Relaxed point defects in TlNa7Cl8 (R-3m)

Each is one defect in a periodic cell, named by the atoms that it adds and removes. Nearby atoms may have rearranged, and its site needn't be the most stable one. Unless it was free, the lattice is the bulk crystal's, which may come from another functional.

One interstitial Tl atom (Cl56Na49Tl8, charge +3), relaxed in r2SCAN+rVV10:
113
Lattice="-1.9844 -10.3111 0 -9.9219 -3.437 0 -1.9844 -1.1457 -26.6224" pbc="T T T"
Tl -1.984 -1.14 -24.708
Cl -9.915 -10.296 -24.495
Cl -7.9 -6.924 -24.465
Cl -3.929 -6.834 -24.46
Cl -6.014 -3.427 -24.461
Cl -11.699 -13.673 -24.394
Cl -6.14 -10.195 -24.393
Cl -11.94 -7.082 -24.403
Na -5.951 -5.724 -22.778
Na -9.824 -12.505 -22.654
Na -11.878 -9.285 -22.652
Na -8.058 -9.116 -22.65
Na -3.999 -8.768 -22.572
Na -9.559 -5.895 -22.587
Na -4.296 -2.516 -22.591
Cl -1.983 -1.141 -21.99
Cl -11.847 -11.49 -21.155
Cl -7.927 -11.385 -21.158
Cl -9.981 -8.043 -21.157
Cl -6.05 -7.975 -21.189
Cl -3.955 -4.684 -21.19
Cl -7.853 -4.511 -21.192
Na -11.779 -13.694 -19.44
Na -9.922 -10.312 -19.427
Na -6.059 -10.223 -19.435
Na -3.991 -6.871 -19.435
Na -7.927 -6.85 -19.437
Na -2.003 -3.569 -19.438
Na -5.935 -3.452 -19.437
Cl -3.962 -9.209 -18.109
Cl -9.964 -5.705 -18.107
Cl -3.93 -2.262 -18.105
Cl -9.87 -12.588 -17.976
Cl -11.92 -9.212 -17.975
Cl -7.974 -9.126 -17.974
Cl -5.953 -5.725 -17.987
Na -1.984 -1.145 -16.378
Na -11.904 -11.467 -16.332
Na -7.926 -11.447 -16.328
Na -9.941 -8.014 -16.331
Na -5.952 -8.019 -16.336
Na -7.934 -4.575 -16.334
Na -3.974 -4.584 -16.333
Cl -11.915 -13.756 -14.867
Cl -5.939 -10.311 -14.865
Cl -7.947 -6.866 -14.857
Cl -3.97 -6.883 -14.852
Cl -5.943 -3.429 -14.851
Cl -1.993 -3.425 -14.864
Cl -9.922 -10.309 -14.842
Na -9.927 -12.602 -13.262
Na -7.934 -9.164 -13.254
Na -3.966 -9.167 -13.251
Na -9.928 -5.727 -13.253
Na -5.957 -5.727 -13.253
Na -1.984 -5.726 -13.255
Na -3.965 -2.286 -13.241
Cl -11.907 -11.46 -11.697
Cl -7.939 -11.456 -11.698
Cl -9.921 -8.016 -11.698
Cl -5.955 -8.022 -11.698
Cl -7.94 -4.578 -11.696
Cl -3.967 -4.583 -11.694
Cl -1.982 -1.143 -11.69
Na -11.907 -13.745 -10.17
Na -9.924 -10.314 -10.181
Na -5.955 -10.311 -10.174
Na -7.939 -6.869 -10.175
Na -3.974 -6.883 -10.178
Na -5.954 -3.432 -10.175
Na -1.978 -3.436 -10.175
Cl -9.92 -12.605 -8.524
Cl -7.94 -9.168 -8.542
Cl -3.968 -9.163 -8.523
Cl -9.924 -5.726 -8.525
Cl -5.957 -5.737 -8.543
Cl -1.977 -5.729 -8.546
Cl -3.973 -2.283 -8.541
Na -7.94 -11.454 -7.083
Na -11.89 -11.446 -7.078
Na -9.916 -8.021 -7.09
Na -5.963 -8.028 -7.082
Na -7.937 -4.598 -7.078
Na -3.968 -4.583 -7.118
Na -1.996 -1.138 -7.08
Cl -3.92 -6.86 -5.388
Cl -5.963 -3.492 -5.388
Cl -2.026 -3.404 -5.387
Cl -11.909 -13.749 -5.339
Cl -9.919 -10.26 -5.349
Cl -6 -10.335 -5.341
Cl -7.899 -6.905 -5.347
Na -9.858 -12.558 -4.057
Na -4.038 -9.13 -4.045
Na -9.919 -5.809 -4.049
Na -5.886 -5.785 -3.977
Na -1.974 -5.647 -3.978
Na -4.048 -2.327 -3.97
Na -7.942 -9.167 -3.865
Cl -1.983 -8.124 -2.28
Cl -8.029 -4.526 -2.282
Cl -1.893 -1.094 -2.273
Cl -3.976 -4.596 -2.228
Cl -7.965 -11.503 -2.148
Cl -9.951 -7.983 -2.136
Cl -5.913 -8.019 -2.144
Tl -11.902 -13.75 -0.914
Tl -6.059 -10.365 -0.066
Tl -9.912 -10.2 -0.057
Tl -7.846 -6.924 -0.06
Tl -3.965 -6.789 -0.077
Tl -5.873 -3.485 -0.075
Tl -2.072 -3.488 -0.071

One interstitial Tl atom (Cl56Na49Tl8, charge +1), relaxed in r2SCAN+rVV10:
113
Lattice="-1.9844 -10.3111 0 -9.9219 -3.437 0 -1.9844 -1.1457 -26.6224" pbc="T T T"
Tl -5.985 -8.137 -26.483
Tl -10.016 -7.905 -26.51
Tl -7.816 -4.562 -26.506
Tl -11.916 -11.426 -26.357
Tl -3.924 -2.254 -25.673
Cl -7.943 -6.864 -24.471
Cl -11.857 -13.71 -24.427
Cl -9.948 -10.239 -24.422
Cl -3.976 -6.9 -24.404
Cl -5.969 -10.186 -24.194
Cl -11.809 -6.911 -24.186
Cl -6.021 -3.492 -24.246
Na -9.934 -12.559 -22.746
Na -11.921 -9.199 -22.714
Na -7.992 -9.127 -22.72
Na -3.923 -9.148 -22.721
Na -5.942 -5.773 -22.728
Na -9.872 -5.675 -22.73
Na -3.963 -2.288 -22.447
Cl -11.895 -11.454 -21.2
Cl -7.976 -11.426 -21.176
Cl -9.925 -8 -21.198
Cl -5.956 -8.016 -21.202
Cl -7.923 -4.57 -21.214
Cl -3.97 -4.625 -21.164
Cl -1.941 -1.114 -21.17
Na -11.884 -13.74 -19.556
Na -9.931 -10.292 -19.552
Na -5.95 -10.28 -19.553
Na -7.938 -6.864 -19.571
Na -3.973 -6.893 -19.551
Na -5.976 -3.448 -19.555
Na -1.961 -3.442 -19.55
Cl -3.969 -2.288 -18.059
Cl -9.921 -12.595 -18.026
Cl -11.908 -9.167 -18.028
Cl -7.938 -9.156 -18.029
Cl -3.961 -9.164 -18.025
Cl -9.914 -5.722 -18.03
Cl -5.955 -5.73 -18.029
Na -11.903 -11.455 -16.422
Na -7.936 -11.458 -16.436
Na -9.918 -8.016 -16.433
Na -5.955 -8.013 -16.426
Na -7.933 -4.582 -16.43
Na -3.966 -4.579 -16.438
Na -1.984 -1.146 -16.44
Cl -11.906 -13.749 -14.875
Cl -9.92 -10.31 -14.876
Cl -5.953 -10.313 -14.882
Cl -7.936 -6.873 -14.873
Cl -3.97 -6.871 -14.876
Cl -5.95 -3.434 -14.877
Cl -1.984 -3.434 -14.881
Na -9.923 -12.603 -13.293
Na -11.904 -9.166 -13.302
Na -7.938 -9.17 -13.296
Na -3.972 -9.166 -13.301
Na -9.92 -5.726 -13.299
Na -5.953 -5.724 -13.294
Na -3.966 -2.29 -13.293
Cl -11.909 -11.457 -11.725
Cl -7.938 -11.459 -11.722
Cl -9.921 -8.02 -11.723
Cl -5.954 -8.024 -11.725
Cl -7.938 -4.583 -11.721
Cl -3.967 -4.584 -11.722
Cl -1.984 -1.145 -11.725
Na -11.909 -13.749 -10.177
Na -9.926 -10.314 -10.176
Na -5.953 -10.318 -10.174
Na -7.935 -6.874 -10.172
Na -3.976 -6.883 -10.175
Na -5.95 -3.437 -10.173
Na -1.981 -3.436 -10.177
Cl -9.924 -12.606 -8.574
Cl -7.935 -9.169 -8.574
Cl -3.971 -9.176 -8.571
Cl -9.927 -5.727 -8.57
Cl -5.954 -5.734 -8.572
Cl -1.987 -5.732 -8.575
Cl -3.962 -2.292 -8.569
Na -11.912 -11.467 -7.053
Na -7.932 -11.46 -7.05
Na -9.925 -8.018 -7.054
Na -5.949 -8.032 -7.04
Na -7.942 -4.584 -7.046
Na -3.97 -4.59 -7.048
Na -1.985 -1.147 -7.023
Cl -11.916 -13.751 -5.398
Cl -9.923 -10.314 -5.438
Cl -5.952 -10.32 -5.388
Cl -7.94 -6.888 -5.426
Cl -3.966 -6.893 -5.418
Cl -5.947 -3.445 -5.426
Cl -1.991 -3.441 -5.399
Na -9.933 -12.603 -3.955
Na -7.936 -9.187 -3.926
Na -3.978 -9.161 -3.866
Na -5.952 -5.756 -3.948
Na -9.908 -5.74 -3.9
Na -1.973 -5.728 -3.939
Na -3.989 -2.311 -3.874
Cl -8.033 -11.526 -2.296
Cl -9.841 -8.054 -2.309
Cl -2.003 -7.934 -2.293
Cl -4.028 -4.657 -2.283
Cl -7.851 -4.618 -2.334
Cl -1.977 -1.166 -2.287
Cl -5.983 -7.968 -2.244
Tl -11.454 -13.506 -0.513
Tl -1.973 -3.877 -0.5
Tl -6.392 -10.128 -0.446

One interstitial Tl atom (Cl56Na49Tl8, charge +2, atomic moments summing to 0.8 μB), relaxed in r2SCAN+rVV10:
113
Lattice="-1.9844 -10.3111 0 -9.9219 -3.437 0 -1.9844 -1.1457 -26.6224" pbc="T T T"
Tl -1.985 -1.131 -24.612
Cl -9.923 -10.302 -24.485
Cl -11.593 -13.608 -24.358
Cl -6.252 -10.147 -24.358
Cl -11.939 -7.194 -24.364
Cl -7.929 -6.869 -24.439
Cl -3.96 -6.881 -24.435
Cl -5.954 -3.434 -24.434
Na -5.951 -5.726 -22.824
Na -9.81 -12.516 -22.674
Na -11.89 -9.29 -22.678
Na -8.06 -9.099 -22.679
Na -3.997 -8.855 -22.609
Na -9.632 -5.849 -22.613
Na -4.223 -2.47 -22.613
Cl -1.984 -1.142 -21.688
Cl -6.027 -7.969 -21.18
Cl -3.969 -4.669 -21.178
Cl -7.855 -4.535 -21.178
Cl -11.858 -11.48 -21.145
Cl -7.935 -11.397 -21.145
Cl -9.969 -8.037 -21.148
Na -11.822 -13.724 -19.51
Na -6.018 -10.253 -19.51
Na -3.986 -6.876 -19.477
Na -7.931 -6.849 -19.485
Na -2.002 -3.509 -19.51
Na -5.937 -3.45 -19.478
Na -9.921 -10.307 -19.448
Cl -3.963 -9.203 -18.076
Cl -9.957 -5.71 -18.075
Cl -3.936 -2.263 -18.074
Cl -9.894 -12.602 -17.98
Cl -11.921 -9.181 -17.982
Cl -7.948 -9.134 -17.981
Cl -5.954 -5.726 -17.981
Na -11.902 -11.469 -16.366
Na -7.924 -11.441 -16.366
Na -9.934 -8.008 -16.368
Na -5.946 -8.012 -16.365
Na -7.941 -4.589 -16.367
Na -3.97 -4.574 -16.369
Na -1.983 -1.143 -16.392
Cl -11.914 -13.757 -14.862
Cl -9.923 -10.307 -14.852
Cl -5.94 -10.31 -14.863
Cl -7.944 -6.868 -14.855
Cl -3.966 -6.879 -14.855
Cl -5.945 -3.429 -14.858
Cl -1.989 -3.425 -14.86
Na -9.925 -12.603 -13.277
Na -7.934 -9.166 -13.27
Na -3.969 -9.167 -13.263
Na -9.923 -5.727 -13.26
Na -5.953 -5.723 -13.266
Na -1.984 -5.724 -13.266
Na -3.963 -2.287 -13.252
Cl -11.908 -11.46 -11.708
Cl -7.938 -11.457 -11.711
Cl -9.922 -8.017 -11.708
Cl -5.954 -8.02 -11.711
Cl -7.94 -4.578 -11.707
Cl -3.968 -4.584 -11.707
Cl -1.982 -1.143 -11.701
Na -11.907 -13.746 -10.152
Na -9.925 -10.316 -10.171
Na -5.953 -10.309 -10.166
Na -7.938 -6.875 -10.165
Na -3.973 -6.878 -10.167
Na -5.953 -3.44 -10.166
Na -1.986 -3.435 -10.161
Cl -7.94 -9.166 -8.564
Cl -5.956 -5.734 -8.56
Cl -1.98 -5.73 -8.561
Cl -3.972 -2.286 -8.56
Cl -9.922 -12.605 -8.545
Cl -3.966 -9.166 -8.545
Cl -9.924 -5.726 -8.543
Na -7.939 -11.45 -7.059
Na -9.919 -8.018 -7.055
Na -5.958 -8.029 -7.062
Na -3.97 -4.581 -7.067
Na -11.895 -11.454 -7.047
Na -7.935 -4.595 -7.044
Na -2.001 -1.14 -7.044
Cl -11.909 -13.751 -5.351
Cl -9.911 -10.267 -5.374
Cl -5.999 -10.323 -5.371
Cl -7.908 -6.908 -5.373
Cl -3.942 -6.866 -5.408
Cl -5.955 -3.47 -5.408
Cl -2.015 -3.42 -5.402
Na -9.858 -12.558 -3.991
Na -4.043 -9.137 -3.982
Na -9.918 -5.806 -3.981
Na -5.892 -5.778 -3.922
Na -1.977 -5.659 -3.92
Na -4.046 -2.321 -3.914
Na -7.936 -9.165 -3.809
Cl -1.996 -7.991 -2.357
Cl -7.9 -4.59 -2.364
Cl -2.009 -1.174 -2.35
Cl -7.979 -11.489 -2.157
Cl -3.975 -4.596 -2.225
Cl -9.93 -7.976 -2.146
Cl -5.918 -8.038 -2.145
Tl -11.9 -13.753 -0.972
Tl -3.969 -6.821 -0.068
Tl -5.896 -3.469 -0.073
Tl -2.046 -3.479 -0.064
Tl -6.019 -10.366 -0.043
Tl -9.932 -10.24 -0.036
Tl -7.87 -6.894 -0.036

Cl in place of one Na atom (Cl57Na48Tl7, charge -2), loosely relaxed in r2SCAN+rVV10:
112
Lattice="-1.9844 -10.3111 0 -9.9219 -3.437 0 -1.9844 -1.1457 -26.6224" pbc="T T T"
Tl -11.901 -11.514 -26.567
Tl -8.685 -5.002 -26.504
Tl -7.815 -11.528 -26.312
Tl -3.932 -4.407 -26.348
Tl -4.218 -11.492 -26.248
Cl -6.667 -3.809 -24.98
Cl -11.256 -7.205 -24.77
Cl -5.897 -9.531 -24.743
Cl -12.052 -13.723 -24.251
Cl -9.87 -10.433 -24.298
Cl -3.857 -6.739 -24.343
Cl -7.923 -6.881 -24.185
Cl -4.057 -2.325 -24.222
Na -9.83 -12.69 -22.884
Na -7.869 -9.239 -22.858
Na -11.843 -9.085 -22.86
Na -5.887 -5.607 -22.931
Na -4.029 -9.099 -22.818
Na -9.992 -5.739 -22.825
Cl -11.878 -11.445 -21.208
Cl -8.008 -11.417 -21.156
Cl -9.911 -8.002 -21.173
Cl -5.946 -8.018 -21.177
Cl -3.938 -4.679 -21.168
Cl -7.881 -4.571 -21.207
Cl -1.893 -1.078 -21.148
Na -5.947 -10.36 -19.76
Na -5.868 -3.41 -19.762
Na -2.018 -3.396 -19.757
Na -11.851 -13.719 -19.695
Na -9.933 -10.296 -19.677
Na -7.911 -6.86 -19.704
Na -3.942 -6.907 -19.686
Cl -9.902 -12.601 -18.011
Cl -11.889 -9.155 -18.008
Cl -7.916 -9.153 -18.02
Cl -3.951 -9.16 -18.011
Cl -9.895 -5.725 -18.027
Cl -5.939 -5.719 -18.021
Cl -3.952 -2.288 -18.019
Na -11.89 -11.447 -16.498
Na -7.922 -11.447 -16.513
Na -9.904 -8.009 -16.508
Na -5.937 -8.012 -16.507
Na -7.919 -4.581 -16.508
Na -3.957 -4.58 -16.504
Na -1.964 -1.145 -16.516
Cl -11.896 -13.744 -14.865
Cl -9.909 -10.304 -14.865
Cl -5.941 -10.309 -14.87
Cl -7.925 -6.869 -14.863
Cl -3.961 -6.868 -14.862
Cl -5.941 -3.43 -14.866
Cl -1.973 -3.432 -14.867
Na -9.913 -12.595 -13.308
Na -11.901 -9.163 -13.305
Na -7.928 -9.163 -13.307
Na -3.966 -9.164 -13.308
Na -9.916 -5.724 -13.305
Na -5.949 -5.72 -13.3
Na -3.957 -2.289 -13.304
Cl -11.907 -11.454 -11.726
Cl -7.934 -11.457 -11.722
Cl -9.917 -8.016 -11.721
Cl -5.951 -8.017 -11.718
Cl -7.935 -4.579 -11.718
Cl -3.966 -4.58 -11.717
Cl -1.981 -1.143 -11.722
Na -11.908 -13.745 -10.116
Na -9.927 -10.312 -10.12
Na -5.955 -10.314 -10.113
Na -7.937 -6.875 -10.1
Na -3.975 -6.872 -10.107
Na -5.959 -3.439 -10.101
Na -1.984 -3.434 -10.108
Cl -9.931 -12.598 -8.576
Cl -7.944 -9.175 -8.579
Cl -3.972 -9.169 -8.58
Cl -9.927 -5.727 -8.578
Cl -5.959 -5.728 -8.566
Cl -1.985 -5.728 -8.578
Cl -3.974 -2.288 -8.576
Na -11.889 -11.459 -6.913
Na -7.958 -11.435 -6.907
Na -9.936 -8.045 -6.915
Na -5.944 -8.026 -6.903
Na -7.959 -4.596 -6.888
Na -3.986 -4.564 -6.893
Na -1.991 -1.149 -6.917
Cl -11.924 -13.744 -5.42
Cl -9.931 -10.316 -5.355
Cl -5.957 -10.315 -5.418
Cl -7.961 -6.927 -5.445
Cl -3.93 -6.876 -5.447
Cl -5.987 -3.395 -5.441
Cl -1.985 -3.438 -5.429
Na -5.941 -5.712 -3.799
Na -3.842 -9.198 -3.693
Na -10.045 -5.839 -3.698
Na -1.99 -5.708 -3.658
Na -4.02 -2.149 -3.681
Na -9.957 -12.632 -3.615
Na -7.893 -9.188 -3.637
Cl -8.047 -4.749 -2.469
Cl -5.777 -8.01 -2.421
Cl -4.011 -4.431 -2.436
Cl -1.994 -1.134 -2.211
Cl -8.003 -11.488 -2.115
Cl -9.873 -8.08 -2.128
Cl -2.001 -7.949 -2.101
Tl -7.566 -7.251 -0.083
Tl -3.996 -6.319 -0.083

Cl in place of one Na atom (Cl57Na48Tl7, charge -1, atomic moments summing to 0.8 μB), loosely relaxed in r2SCAN+rVV10:
112
Lattice="-1.9844 -10.3111 0 -9.9219 -3.437 0 -1.9844 -1.1457 -26.6224" pbc="T T T"
Tl -9.729 -8.165 -26.555
Tl -11.911 -11.456 -26.512
Tl -3.928 -4.466 -26.467
Tl -2.054 -1.205 -26.487
Cl -5.751 -9.715 -24.706
Cl -6.428 -3.933 -24.68
Cl -11.519 -7.09 -24.62
Cl -11.93 -13.75 -24.439
Cl -9.873 -10.39 -24.368
Cl -3.872 -6.782 -24.401
Cl -7.935 -6.958 -24.336
Cl -4.536 -2.096 -24.196
Na -9.911 -5.726 -22.854
Na -9.822 -12.647 -22.837
Na -7.859 -9.269 -22.847
Na -11.865 -9.124 -22.824
Na -3.889 -9.146 -22.819
Na -5.906 -5.81 -22.791
Cl -11.863 -11.455 -21.234
Cl -5.924 -8.067 -21.218
Cl -9.894 -8.008 -21.224
Cl -3.952 -4.681 -21.21
Cl -7.894 -4.6 -21.228
Cl -1.886 -1.098 -21.228
Cl -8.013 -11.417 -21.148
Na -2.012 -3.41 -19.761
Na -11.859 -13.741 -19.668
Na -5.93 -10.379 -19.746
Na -9.929 -10.28 -19.652
Na -7.913 -6.884 -19.68
Na -3.943 -6.903 -19.662
Na -5.886 -3.426 -19.74
Cl -9.908 -12.603 -18.029
Cl -11.897 -9.156 -18.035
Cl -7.914 -9.154 -18.036
Cl -3.955 -9.171 -18.037
Cl -9.91 -5.735 -18.049
Cl -5.946 -5.728 -18.045
Cl -3.95 -2.296 -18.048
Na -7.922 -11.45 -16.51
Na -11.896 -11.449 -16.497
Na -9.911 -8.014 -16.502
Na -5.937 -8.016 -16.498
Na -7.931 -4.584 -16.503
Na -3.963 -4.582 -16.5
Na -1.974 -1.152 -16.504
Cl -11.9 -13.745 -14.874
Cl -9.913 -10.307 -14.877
Cl -5.943 -10.311 -14.879
Cl -7.929 -6.868 -14.873
Cl -3.963 -6.87 -14.874
Cl -5.943 -3.432 -14.877
Cl -1.977 -3.435 -14.874
Na -9.912 -12.596 -13.307
Na -11.901 -9.167 -13.304
Na -7.93 -9.165 -13.307
Na -3.968 -9.165 -13.307
Na -9.917 -5.724 -13.301
Na -5.95 -5.721 -13.3
Na -3.959 -2.288 -13.299
Cl -11.905 -11.455 -11.708
Cl -7.933 -11.455 -11.705
Cl -9.917 -8.018 -11.705
Cl -5.951 -8.018 -11.706
Cl -7.935 -4.578 -11.701
Cl -3.963 -4.581 -11.703
Cl -1.982 -1.143 -11.702
Na -11.907 -13.744 -10.115
Na -9.923 -10.311 -10.117
Na -5.955 -10.31 -10.11
Na -7.933 -6.875 -10.103
Na -3.974 -6.875 -10.113
Na -5.952 -3.438 -10.11
Na -1.981 -3.435 -10.109
Cl -9.925 -12.596 -8.534
Cl -7.943 -9.167 -8.536
Cl -3.971 -9.165 -8.537
Cl -9.927 -5.728 -8.536
Cl -5.956 -5.727 -8.532
Cl -1.985 -5.729 -8.538
Cl -3.974 -2.289 -8.534
Na -11.905 -11.45 -6.917
Na -7.951 -11.435 -6.915
Na -9.93 -8.032 -6.917
Na -5.955 -8.014 -6.922
Na -7.95 -4.594 -6.916
Na -3.985 -4.583 -6.917
Na -1.997 -1.145 -6.92
Cl -11.914 -13.748 -5.376
Cl -5.965 -10.291 -5.372
Cl -7.956 -6.894 -5.372
Cl -3.952 -6.865 -5.375
Cl -5.985 -3.411 -5.382
Cl -2.003 -3.442 -5.383
Cl -9.931 -10.309 -5.322
Na -5.964 -5.703 -3.762
Na -3.996 -2.213 -3.763
Na -9.963 -12.612 -3.692
Na -7.93 -9.152 -3.677
Na -3.907 -9.163 -3.74
Na -10.01 -5.787 -3.74
Na -1.998 -5.718 -3.679
Cl -5.843 -7.995 -2.29
Cl -8.061 -4.674 -2.308
Cl -4.001 -4.443 -2.302
Cl -7.981 -11.492 -2.157
Cl -2.026 -1.118 -2.209
Cl -9.93 -8.029 -2.133
Cl -1.997 -8.004 -2.106
Tl -6.229 -3.626 -0.162
Tl -5.972 -10.242 -0.021
Tl -3.957 -6.529 -0.047

Cl in place of one Tl atom (Cl57Na49Tl6, charge +2), loosely relaxed in r2SCAN+rVV10:
112
Lattice="-1.9844 -10.3111 0 -9.9219 -3.437 0 -1.9844 -1.1457 -26.6224" pbc="T T T"
Tl -11.948 -11.612 -26.599
Cl -2.596 -2.454 -26.59
Tl -7.658 -11.528 -26.504
Tl -6.154 -8.096 -26.532
Cl -10.198 -10.487 -24.96
Cl -11.975 -13.555 -24.949
Cl -3.702 -7.055 -24.788
Cl -11.879 -6.489 -24.504
Cl -6.033 -10.196 -24.377
Cl -6.014 -3.395 -24.355
Cl -7.957 -6.814 -24.296
Na -11.936 -9.198 -22.86
Na -9.931 -12.572 -22.827
Na -4.012 -9.174 -22.84
Na -4.06 -2.166 -22.768
Na -7.871 -9.06 -22.715
Na -9.84 -5.652 -22.717
Na -6.026 -5.637 -22.732
Cl -11.924 -11.452 -21.398
Cl -9.991 -8.017 -21.397
Cl -3.936 -4.545 -21.397
Cl -8.006 -11.371 -21.3
Cl -5.897 -7.936 -21.285
Cl -7.963 -4.488 -21.251
Cl -1.972 -1.116 -21.338
Na -11.92 -13.705 -19.595
Na -9.944 -10.283 -19.609
Na -5.949 -10.266 -19.609
Na -7.93 -6.836 -19.599
Na -3.957 -6.837 -19.617
Na -5.954 -3.382 -19.609
Na -1.987 -3.414 -19.622
Cl -9.93 -12.568 -18.098
Cl -11.911 -9.137 -18.115
Cl -7.946 -9.13 -18.116
Cl -3.969 -9.13 -18.102
Cl -9.928 -5.711 -18.115
Cl -5.944 -5.685 -18.113
Cl -3.968 -2.259 -18.125
Na -1.985 -1.13 -16.45
Na -11.905 -11.433 -16.444
Na -7.944 -11.435 -16.447
Na -9.922 -7.999 -16.446
Na -5.951 -7.989 -16.448
Na -7.939 -4.564 -16.448
Na -3.973 -4.555 -16.447
Cl -11.905 -13.735 -14.903
Cl -9.922 -10.294 -14.901
Cl -5.953 -10.295 -14.909
Cl -7.934 -6.856 -14.904
Cl -3.968 -6.854 -14.902
Cl -5.953 -3.42 -14.902
Cl -1.983 -3.423 -14.902
Na -9.919 -12.597 -13.297
Na -11.9 -9.16 -13.303
Na -7.935 -9.153 -13.307
Na -3.968 -9.16 -13.309
Na -9.916 -5.719 -13.302
Na -5.947 -5.713 -13.294
Na -3.964 -2.285 -13.298
Cl -11.904 -11.456 -11.711
Cl -7.932 -11.457 -11.709
Cl -9.915 -8.017 -11.705
Cl -5.948 -8.018 -11.707
Cl -7.931 -4.582 -11.703
Cl -3.96 -4.581 -11.7
Cl -1.978 -1.145 -11.709
Na -11.899 -13.752 -10.171
Na -9.918 -10.317 -10.172
Na -5.947 -10.321 -10.172
Na -7.93 -6.878 -10.157
Na -3.957 -6.881 -10.16
Na -5.944 -3.444 -10.156
Na -1.977 -3.435 -10.163
Cl -9.916 -12.604 -8.515
Cl -7.922 -9.195 -8.502
Cl -3.957 -9.182 -8.509
Cl -9.907 -5.74 -8.499
Cl -5.938 -5.749 -8.502
Cl -1.966 -5.732 -8.503
Cl -3.95 -2.303 -8.489
Na -11.882 -11.454 -7.007
Na -7.941 -11.482 -6.998
Na -9.899 -8.056 -7.006
Na -5.929 -8.058 -7.009
Na -7.921 -4.589 -7.017
Na -3.953 -4.6 -6.999
Na -1.959 -1.155 -7.002
Cl -11.901 -13.687 -5.302
Cl -7.915 -6.965 -5.325
Cl -3.918 -6.905 -5.319
Cl -5.962 -3.441 -5.334
Cl -5.936 -10.399 -5.215
Cl -9.895 -10.339 -5.184
Cl -1.865 -3.455 -5.248
Na -5.95 -5.796 -3.866
Na -9.761 -5.666 -3.916
Na -3.936 -2.422 -3.905
Na -7.904 -9.195 -3.752
Na -3.982 -9.129 -3.82
Na -1.976 -5.773 -3.777
Na -9.907 -12.654 -3.75
Cl -3.995 -4.643 -2.361
Cl -7.846 -4.61 -2.283
Cl -5.952 -8.107 -2.176
Cl -1.582 -1.048 -2.126
Cl -8.163 -11.342 -1.733
Cl -9.988 -8.356 -1.605
Cl -1.76 -7.994 -1.594
Tl -7.816 -6.694 -0.148
Tl -5.991 -3.648 -0.063
Tl -2.483 -3.62 -0.019

Cl in place of one Tl atom (Cl57Na49Tl6, charge -2), relaxed in r2SCAN+rVV10:
112
Lattice="-1.9844 -10.3111 0 -9.9219 -3.437 0 -1.9844 -1.1457 -26.6224" pbc="T T T"
Tl -11.923 -11.51 -26.566
Tl -5.881 -8.098 -26.601
Tl -10.216 -7.524 -26.532
Cl -9.887 -10.328 -24.471
Cl -3.956 -6.895 -24.359
Cl -7.921 -6.807 -24.379
Cl -5.929 -3.441 -24.422
Cl -11.85 -13.696 -24.338
Cl -6.017 -10.188 -24.219
Cl -11.879 -7.11 -24
Na -3.942 -2.257 -22.964
Na -9.86 -12.58 -22.949
Na -3.949 -9.19 -22.908
Na -8.023 -9.101 -22.918
Na -9.926 -5.679 -22.917
Na -5.919 -5.71 -22.919
Na -11.856 -9.374 -22.827
Cl -7.945 -11.472 -21.197
Cl -5.946 -8.003 -21.183
Cl -7.928 -4.584 -21.201
Cl -4.001 -4.623 -21.152
Cl -1.974 -1.132 -21.169
Cl -11.885 -11.504 -21.15
Cl -9.876 -8.058 -21.128
Na -11.891 -13.781 -19.681
Na -9.9 -10.336 -19.664
Na -5.963 -10.308 -19.722
Na -7.912 -6.871 -19.692
Na -3.974 -6.893 -19.676
Na -1.989 -3.451 -19.74
Na -5.952 -3.447 -19.705
Cl -9.916 -12.618 -18.012
Cl -11.901 -9.173 -18.019
Cl -7.922 -9.178 -18.008
Cl -3.966 -9.176 -18.019
Cl -9.918 -5.738 -18.024
Cl -5.957 -5.733 -18.002
Cl -3.966 -2.295 -18.031
Na -11.909 -11.461 -16.498
Na -7.932 -11.471 -16.495
Na -9.913 -8.021 -16.5
Na -5.944 -8.029 -16.493
Na -7.937 -4.59 -16.488
Na -3.964 -4.583 -16.5
Na -1.985 -1.154 -16.501
Cl -11.909 -13.753 -14.874
Cl -9.922 -10.316 -14.874
Cl -5.95 -10.319 -14.869
Cl -7.936 -6.88 -14.867
Cl -3.969 -6.876 -14.869
Cl -5.95 -3.44 -14.865
Cl -1.984 -3.439 -14.873
Na -9.927 -12.605 -13.301
Na -11.905 -9.168 -13.306
Na -7.94 -9.173 -13.297
Na -3.971 -9.169 -13.303
Na -9.925 -5.728 -13.305
Na -5.956 -5.729 -13.294
Na -3.967 -2.292 -13.292
Cl -11.91 -11.46 -11.739
Cl -7.94 -11.461 -11.733
Cl -9.929 -8.019 -11.738
Cl -5.956 -8.024 -11.734
Cl -7.945 -4.583 -11.731
Cl -3.968 -4.587 -11.73
Cl -1.984 -1.147 -11.732
Na -11.921 -13.75 -10.106
Na -9.928 -10.315 -10.123
Na -5.955 -10.31 -10.107
Na -7.955 -6.873 -10.121
Na -3.972 -6.889 -10.117
Na -5.961 -3.441 -10.11
Na -1.987 -3.437 -10.106
Cl -9.936 -12.606 -8.595
Cl -7.956 -9.161 -8.607
Cl -3.973 -9.17 -8.578
Cl -9.935 -5.732 -8.579
Cl -5.967 -5.743 -8.601
Cl -1.983 -5.747 -8.603
Cl -3.974 -2.292 -8.596
Na -3.971 -4.61 -6.955
Na -11.895 -11.461 -6.905
Na -7.97 -11.452 -6.938
Na -9.922 -8.035 -6.903
Na -5.969 -8.021 -6.915
Na -7.979 -4.615 -6.907
Na -2.012 -1.156 -6.847
Cl -6.027 -10.292 -5.459
Cl -5.988 -3.463 -5.504
Cl -2.006 -3.501 -5.463
Cl -11.907 -13.735 -5.421
Cl -9.919 -10.311 -5.397
Cl -7.946 -6.894 -5.411
Cl -3.963 -6.891 -5.434
Na -4.199 -2.414 -3.799
Na -9.98 -12.551 -3.66
Na -3.955 -9.183 -3.672
Na -5.87 -5.818 -3.747
Na -1.971 -5.67 -3.677
Na -7.906 -9.154 -3.647
Na -9.892 -5.655 -3.603
Cl -2.245 -1.295 -2.621
Cl -7.742 -4.568 -2.424
Cl -2.015 -7.931 -2.256
Cl -7.968 -11.437 -2.189
Cl -9.888 -7.988 -2.205
Cl -5.93 -8.019 -2.188
Cl -3.993 -4.608 -2.187
Tl -5.348 -10.323 -0.067
Tl -6.11 -3.389 -0.058
Tl -1.825 -3.182 -0.015
Cl -0.318 -0.669 -0.048
